Relaxed structures from a DFT study of an O vacancy near the interface of amorphous Al2O3 on amorphous InGaZn4O7

They can include metastable forms and reference structures, such as a clean host or a free molecule. Learned potentials proposed many of the starting structures, and made any amorphous part.

A periodic cell (Al104Ga22In22O309Zn88, charge +1, net moment 1 μB), relaxed in HSE06:
545
Lattice="11 11 0 -11 11 0 0 0 25.5228" pbc="T T T"
Zn 3.566 4.383 0.04
Al -7.377 12.348 0.026
Al 3.627 12.35 0.027
Zn 3.57 15.391 0.033
Zn 0.562 1.346 0.193
O -2.431 7.762 0.168
Zn 0.565 12.345 0.172
O -5.487 14.874 0.162
O 5.52 14.889 0.163
O -2.431 18.766 0.168
Al -0.304 4.588 0.329
Al -0.3 15.587 0.323
Zn 2.247 6.978 0.363
Zn -0.477 7.91 0.422
Zn -5.907 8.636 0.363
Zn 5.101 8.64 0.366
Zn 2.243 17.978 0.363
Zn -0.474 18.905 0.418
Ga -4.352 11.498 0.496
Ga 6.651 11.503 0.494
O -3.988 9.731 0.565
O 7.008 9.734 0.564
In -3.42 5.828 0.665
In -3.412 16.832 0.661
O -7.795 8.845 0.768
O 3.211 8.846 0.769
O 3 5.612 1.42
O -4.984 7.205 1.413
O 6.02 7.205 1.418
Zn -2.381 13.308 1.397
Zn 8.626 13.294 1.419
O 3.003 16.612 1.42
O -7.046 12.863 1.685
O 3.962 12.87 1.683
O -0.559 1.557 1.832
O -0.565 12.562 1.809
O -3.223 3.979 2.061
O -0.123 4.481 2.112
O 0.875 7.608 2.097
In -3.253 8.452 2.106
In 7.754 8.457 2.103
O -4.124 12.366 2.098
O 6.869 12.362 2.102
O -3.228 14.99 2.05
O -0.123 15.478 2.106
O 0.877 18.599 2.083
In -5.278 14.196 2.258
In 5.728 14.202 2.257
Zn 4.469 6.523 2.371
Zn 4.468 17.527 2.372
O -2.344 6.586 2.549
O -2.326 17.594 2.549
Zn 1.367 5.704 2.568
Zn -8.632 8.904 2.61
Zn 2.379 8.902 2.602
Zn 1.371 16.699 2.567
Zn -0.311 10.903 2.764
Zn 10.726 10.898 2.806
O -1.461 9.353 2.947
O -1.463 20.362 2.949
O -9.315 10.688 3.035
O 1.672 10.69 3.03
Ga -7.941 11.962 3.045
Ga 3.058 11.972 3.03
Zn 0.336 13.796 3.148
Zn 0.338 2.802 3.158
O 4.872 4.873 3.301
O 4.885 15.883 3.304
Zn -0.5 7.697 3.54
Zn -0.51 18.689 3.518
In -2.063 4.828 3.639
O -7.2 7.916 3.616
O 3.793 7.909 3.62
O -4.038 9.581 3.636
O 6.954 9.576 3.629
In -2.057 15.824 3.63
O 2.183 2.451 3.796
O -6.588 11.018 3.836
O 4.387 11.017 3.838
Zn -4.68 11.646 3.85
Zn 6.297 11.639 3.846
O 2.179 13.447 3.792
O 1.955 5.47 4.447
Zn 5.294 8.927 4.436
Zn -5.717 8.953 4.438
O -5.446 13.541 4.359
O 5.533 13.544 4.355
O 1.965 16.456 4.441
In 3.437 3.867 4.626
Ga -2.357 10.002 4.596
Ga 8.637 9.999 4.592
In 3.454 14.857 4.619
O -0.789 3.406 4.688
O -0.789 14.4 4.678
Zn -5.238 5.724 4.837
O -0.73 11.164 4.768
O 10.271 11.151 4.792
Zn -5.245 16.713 4.828
O 0.927 19.372 4.844
O 0.931 8.399 4.877
O -1.038 6.319 5.024
O -1.036 17.304 5.021
Zn 2.613 7.314 5.086
Zn 1.05 10.356 5.077
Zn 2.613 18.309 5.07
Zn -9.989 10.313 5.22
O -3.417 5.016 5.287
O 7.661 11.416 5.345
O -3.421 16.015 5.269
O -3.33 11.413 5.365
O -4.645 7.374 5.563
O 6.34 7.363 5.559
In 0.383 4.843 5.741
Zn -6.736 11.489 5.715
Zn 4.227 11.459 5.724
In 0.391 15.826 5.731
O -2.071 8.634 5.798
O -2.084 19.622 5.788
Ga -2.871 6.863 5.913
Zn -1.593 12.532 5.941
Zn 9.406 12.534 5.93
Ga -2.882 17.851 5.896
O 4.635 4.64 6.079
O 4.639 15.641 6.082
O -5.938 9.741 6.204
O 5.061 9.734 6.187
O -8.586 11.238 6.201
O 2.371 11.197 6.214
In -4.555 14.221 6.181
In 6.433 14.219 6.178
In -0.246 7.956 6.598
In -0.253 18.928 6.571
O 1.791 3.596 6.688
O 1.791 14.572 6.683
O 3.247 18.718 6.844
O 3.23 7.71 6.87
Zn -4.382 10.799 6.913
Zn 6.607 10.806 6.89
Zn 1.509 1.672 7.016
O -5.627 12.458 7.025
O 5.344 12.454 7.014
Zn 1.498 12.653 7.037
O 8.167 13.438 7.142
O -2.818 13.461 7.15
Zn -5.674 8.121 7.226
Zn 5.3 8.128 7.228
O 0.545 6.162 7.434
Zn -8.201 9.591 7.431
O 0.557 17.159 7.416
O 0.755 20.469 7.445
Zn 2.741 9.576 7.452
O -0.306 1.471 7.594
O 0.752 9.373 7.642
O -0.318 12.455 7.607
O -2.286 6.898 7.742
O -2.284 17.877 7.718
Zn 4.671 5.13 7.962
Zn 4.678 16.114 7.972
O -4.76 15.046 8.187
O 6.25 15.04 8.193
Zn 2.323 17.784 8.233
Zn 2.295 6.804 8.275
O 6.734 9.656 8.432
Zn -1.313 2.848 8.535
Ga 1.961 3.837 8.54
O -5.402 6.752 8.541
O 5.592 6.763 8.543
O -4.255 9.645 8.455
Ga 1.961 14.827 8.534
Zn -6.774 12.19 8.572
Zn 4.221 12.172 8.579
Zn -1.313 13.855 8.559
Zn 0.047 21.817 8.616
Zn 0.021 10.824 8.652
Zn -3.689 5.63 8.822
Zn -4.026 13.372 8.808
Zn 6.976 13.357 8.793
Zn -3.703 16.617 8.831
O -7.174 10.31 8.938
O 3.818 10.287 8.93
O -8.459 13.115 8.893
O 2.548 13.113 8.906
Zn -0.756 16.715 8.949
Zn -0.752 5.719 8.972
O 3.116 5.114 9.128
In -2.689 8.513 9.133
In 8.275 8.486 9.078
O 3.111 16.111 9.119
O -2.212 4.451 9.334
O 0.388 15.006 9.43
O -2.219 15.472 9.362
O 0.403 4.014 9.46
O 9.487 10.079 9.628
O -1.527 10.134 9.71
O -5.348 12.429 9.943
O 5.68 12.393 9.93
O 2.383 18.722 9.861
O 2.396 7.654 9.955
Zn 5.662 10.222 10.079
Zn -5.315 10.254 10.091
O 8.556 13.016 10.081
O -2.463 13.054 10.089
O -9.857 10.934 10.248
O -0.547 7.092 10.32
O 1.167 10.967 10.26
O -0.52 18.101 10.277
O -3.459 7.094 10.425
Zn -5.471 7.28 10.399
Zn 5.52 7.276 10.408
O -3.468 18.086 10.405
In -8.158 9.602 10.698
In 2.825 9.599 10.694
Ga 8.523 11.306 10.73
Ga -2.453 11.389 10.843
In -8.875 12.666 10.953
In 2.139 12.686 10.989
Ga -2.578 3.665 11.085
Ga 1.073 7.25 11.122
Ga -2.597 14.685 11.122
Ga 1.12 18.231 11.065
Zn 3.478 5.112 11.21
O -6.238 8.843 11.25
O 4.739 8.838 11.25
Zn 3.483 16.088 11.225
O 7.154 10.336 11.338
Zn -0.258 20.854 11.319
Zn 0.382 4.357 11.42
Zn -0.237 9.986 11.366
O -3.87 10.45 11.391
Ga 5.403 13.445 11.4
Ga -5.627 13.483 11.412
O -4.417 14.896 11.381
O 6.618 14.855 11.386
Zn 0.393 15.402 11.393
O -7.341 14.185 11.513
O 3.711 14.167 11.509
Zn -2.014 17.934 11.702
O -1.423 4.913 11.842
Zn -2.023 6.977 11.762
O -7.56 11.311 11.843
O 3.475 11.305 11.825
O -6.047 6.134 11.948
O -1.413 15.931 11.866
O 4.928 6.149 11.961
O 1.173 8.829 12.05
O 1.196 19.788 12.034
O 0.674 2.578 12.141
O 9.716 11.288 12.116
O 1.726 16.752 12.067
O 1.682 5.725 12.158
O -1.201 11.455 12.169
O 0.732 13.664 12.169
O -1.647 8.71 12.634
O -1.595 19.602 12.655
Zn -4.536 5.281 12.782
Zn -4.555 16.294 12.803
O -2.563 13.644 12.917
Ga -0.841 1.793 13.006
O -2.472 2.66 12.954
Zn -6.256 7.848 12.979
Zn 4.712 7.858 12.985
Zn -3.308 9.615 13.025
Zn 7.756 9.576 13.011
O 5.642 12.611 13.142
Ga -0.823 12.998 13.136
O -5.42 12.655 13.16
Al 4.107 11.53 13.424
Al -6.918 11.575 13.431
O -2.997 6.225 13.629
O -3.032 17.22 13.644
Zn -0.043 8.757 13.689
Zn 0.034 19.565 13.684
Zn -1.432 5.134 13.787
Zn -1.343 16.312 13.819
O 2.966 7.552 13.892
O 3.024 18.556 13.886
Al 1.817 6.217 13.974
Al 2.044 17.078 14.031
O -4.658 8.334 14.123
O 6.327 8.35 14.089
Ga -3.923 13.428 14.129
Ga 7.135 13.383 14.129
Zn 1.575 13.713 14.136
Zn 4.329 14.244 14.083
Zn -6.804 14.345 14.087
Zn 1.442 2.633 14.183
O 0.133 6.864 14.17
O 2.759 15.439 14.242
O -7.883 12.735 14.258
O 3.185 12.669 14.283
O 6.215 15.044 14.344
O 0.261 17.671 14.268
O 0.062 1.242 14.445
O -0.181 3.921 14.424
O -6.784 10.038 14.363
O 4.214 9.991 14.362
O -0.45 14.767 14.396
O -4.875 15.063 14.368
O 0.177 12.29 14.45
O -3.8 10.659 14.629
O 7.223 10.651 14.604
O 1.237 20.654 14.813
Al -8.146 8.948 14.944
O 1.247 9.693 14.866
Al -3.412 7.329 14.98
Al 2.841 8.938 14.962
Al -3.485 18.312 14.979
Al 5.796 9.777 15.247
Al -5.218 9.779 15.272
Al -10.669 10.983 15.565
Al 0.368 11.055 15.593
O 1.627 5.734 15.743
O -1.908 7.841 15.833
O -3.22 12.905 15.785
O 7.839 12.874 15.787
O -2.047 18.805 15.895
O 4.235 5.666 16.01
Al 0.026 6.788 15.954
O -1.286 10.445 15.966
O 9.702 10.381 15.973
Al -2.881 11.199 15.997
Al 8.125 11.158 16.002
O 4.387 16.693 16.018
O 1.9 17.026 16.01
Al -0.211 14.779 16.108
Al -5.131 15.792 16.065
Al 5.922 15.774 16.053
Al 0.272 17.697 16.084
Al -0.085 3.95 16.159
O 4.608 14.242 16.163
O -6.442 14.253 16.222
Al 3.006 15.429 16.151
O -4.342 17.416 16.198
O 1.598 3.205 16.271
Al 2.978 4.391 16.319
O -4.132 6.378 16.252
O 1.517 14.269 16.262
O -0.946 5.493 16.609
O 3.139 8.328 16.586
O -7.822 8.445 16.587
O -5.666 11.172 16.582
O 5.346 11.176 16.554
O -0.827 16.43 16.618
O -4.628 8.905 16.706
O 6.325 8.906 16.699
O -3.594 4.157 16.963
O 0.337 8.185 17.048
Al -1.256 8.995 16.979
O -10.086 11.519 17.049
O -3.579 15.211 16.963
Al -1.292 19.926 16.981
O 0.881 11.585 17.103
Al 4.87 12.789 17.125
O 0.334 19.194 17.056
O -1.05 2.976 17.214
Al -6.15 12.778 17.161
O -1.157 13.921 17.248
Al 3.502 17.49 17.397
Al -2.491 5.398 17.544
Al 3.578 6.535 17.476
Al 1.645 13.026 17.545
Al -3.027 13.576 17.518
Al 8.023 13.569 17.497
Al 1.619 1.961 17.565
Al -2.365 16.341 17.576
O -3.255 11.001 17.738
O 7.739 10.964 17.737
Al -4.589 7.471 17.81
Al 6.447 7.455 17.782
Al 1.899 8.635 17.848
Al 1.925 19.666 17.832
O 3.305 12.535 17.94
O 3.089 15.723 17.937
O 3.034 4.8 18.014
Al -4.906 10.25 17.993
Al 6.082 10.237 17.978
O -7.708 12.52 17.974
O 6.204 13.341 18.209
O -4.811 13.374 18.21
O -5.988 6.574 18.437
O 5.067 6.537 18.456
O -3.183 17.59 18.528
O -3.237 6.617 18.596
O 2.436 7.203 18.647
O 2.412 18.2 18.616
O -1.501 9.435 18.674
O -1.498 20.422 18.676
O 2.223 10.036 18.817
O 1.123 2.952 18.934
O -8.777 10.037 18.853
O 1.106 13.957 18.932
O 8.862 12.882 18.999
Al -0.776 3.105 19.076
O -1.86 4.574 19.09
O -5.022 8.829 19.084
O 5.993 8.807 19.079
O -2.2 12.905 19.073
Al -0.784 14.069 19.111
O -1.808 15.574 19.132
Al -2.05 11.147 19.24
Al 8.956 11.128 19.221
Al 3.337 11.335 19.242
O 5.096 11.125 19.32
O -5.886 11.156 19.335
Al -7.651 11.323 19.276
Al 2.527 15.2 19.498
Al 2.517 4.192 19.569
Al -5.229 14.106 19.739
Al 5.753 14.102 19.713
O -4.549 4.697 20.052
O 1.126 5.312 20.086
Al -5.807 5.935 20.073
Al 5.205 5.929 20.113
O 0.739 8.419 20.126
Al -0.99 8.501 20.066
O -7.024 14.118 20.121
O 3.957 14.109 20.102
O -4.526 15.702 20.069
O 1.142 16.301 20.07
Al -0.987 19.512 20.078
Al -2.822 5.629 20.16
Al -2.812 16.634 20.159
O 0.737 19.411 20.159
O -0.321 11.259 20.26
O 10.688 11.252 20.266
Al 2.032 17.963 20.331
Al 2.026 6.967 20.35
Al -9.812 10.144 20.437
Al 1.182 10.154 20.413
O -1.647 6.989 20.47
O -1.684 18.015 20.468
Al -5.951 8.637 20.577
Al 5.06 8.645 20.576
O -3.227 10.808 20.557
O 7.777 10.833 20.551
O 3.574 16.578 20.631
O 3.577 5.579 20.651
O -8.54 11.415 20.8
O 2.454 11.414 20.776
O -0.474 3.04 20.922
Al -4.873 11.344 20.883
Al 6.12 11.35 20.853
O -0.457 14.024 20.945
O -7.678 8.331 20.974
O 3.329 8.333 20.98
O 5.92 13.071 21.138
O -5.137 7.154 21.188
O 5.868 7.16 21.203
O -5.063 13.073 21.157
Al 0.544 4.377 21.428
Al 0.576 15.363 21.419
O -1.469 9.185 21.642
Al -0.249 1.44 21.654
O -5.696 9.983 21.658
O 5.318 9.991 21.655
Al -0.243 12.426 21.671
O -1.475 20.196 21.651
Al 4.278 13.633 21.84
Al -6.702 13.625 21.856
O 2.173 3.783 22.02
O -2.631 5.554 22.025
O 2.193 14.765 22.033
O -2.619 16.553 22.027
O 1.842 6.653 22.145
O 1.846 17.64 22.135
Al -1.964 7.298 22.191
Al -2.577 10.486 22.225
Al 8.423 10.505 22.224
Al -1.969 18.3 22.197
O 0.954 10.076 22.348
O -10.042 10.078 22.368
Al 3.284 5.336 22.516
O -1.754 12.129 22.524
O 9.248 12.144 22.523
Al 3.29 16.334 22.503
Al -8.644 11.325 22.588
Al 2.361 11.319 22.568
Al -8.012 8.064 22.744
Al 2.991 8.07 22.751
O -7.025 12.146 22.768
O 3.972 12.147 22.755
O -6.28 15.081 22.822
O 4.722 15.081 22.814
O 1.077 1.63 22.913
O 1.083 12.615 22.926
O -0.225 4.824 22.966
O -3.359 7.937 23.005
O 7.64 7.931 23.02
O -4.153 11.322 22.977
O 6.852 11.33 22.989
O -0.209 15.818 22.955
Al -5.014 7.213 23.081
Al 5.983 7.218 23.096
O -6.777 6.823 23.156
O 4.22 6.823 23.165
Al -2.054 4.597 23.35
O -0.555 7.497 23.272
Al -2.036 15.587 23.34
O -0.554 18.496 23.266
Al -0.372 9.31 23.367
Al -5.927 10.556 23.384
Al 5.081 10.572 23.377
O -3.438 14.383 23.399
O 7.559 14.384 23.404
Al -0.377 20.311 23.369
O -7.732 9.845 23.479
O 3.264 9.851 23.477
Al -3.095 12.661 23.539
Al 7.911 12.666 23.549
Al 0.83 17.358 23.646
Al 0.826 6.361 23.655
Al 1.647 3.267 23.756
Al 1.657 14.269 23.758
O -2.026 9.946 23.888
O 8.972 9.956 23.89
Al -4.951 15.216 24.009
Al 6.045 15.219 24.003
O 2.277 5.087 24.079
O -5.237 8.866 24.083
O 5.758 8.872 24.082
O 2.286 16.089 24.078
O -4.45 5.878 24.211
O 1.949 7.873 24.219
O -4.459 16.877 24.223
O 1.949 18.867 24.212
Al -3.292 8.89 24.549
Al 7.71 8.898 24.549
O -7.983 13.735 24.745
O 3.023 13.735 24.749
Al -8.875 9.57 24.993
Al 2.129 9.576 24.998
O 0.397 3.167 25.087
O -1.919 4.748 25.127
O 0.309 9.542 25.075
O -5.947 11.41 25.075
O 5.056 11.418 25.071
O 0.4 14.167 25.08
O -1.915 15.743 25.119
O 0.305 20.534 25.077
O -2.984 12.472 25.261
O 8.024 12.477 25.271
O 0.353 6.157 25.42
O 0.354 17.154 25.411
O -8.824 11.324 25.475
O 2.184 11.322 25.503
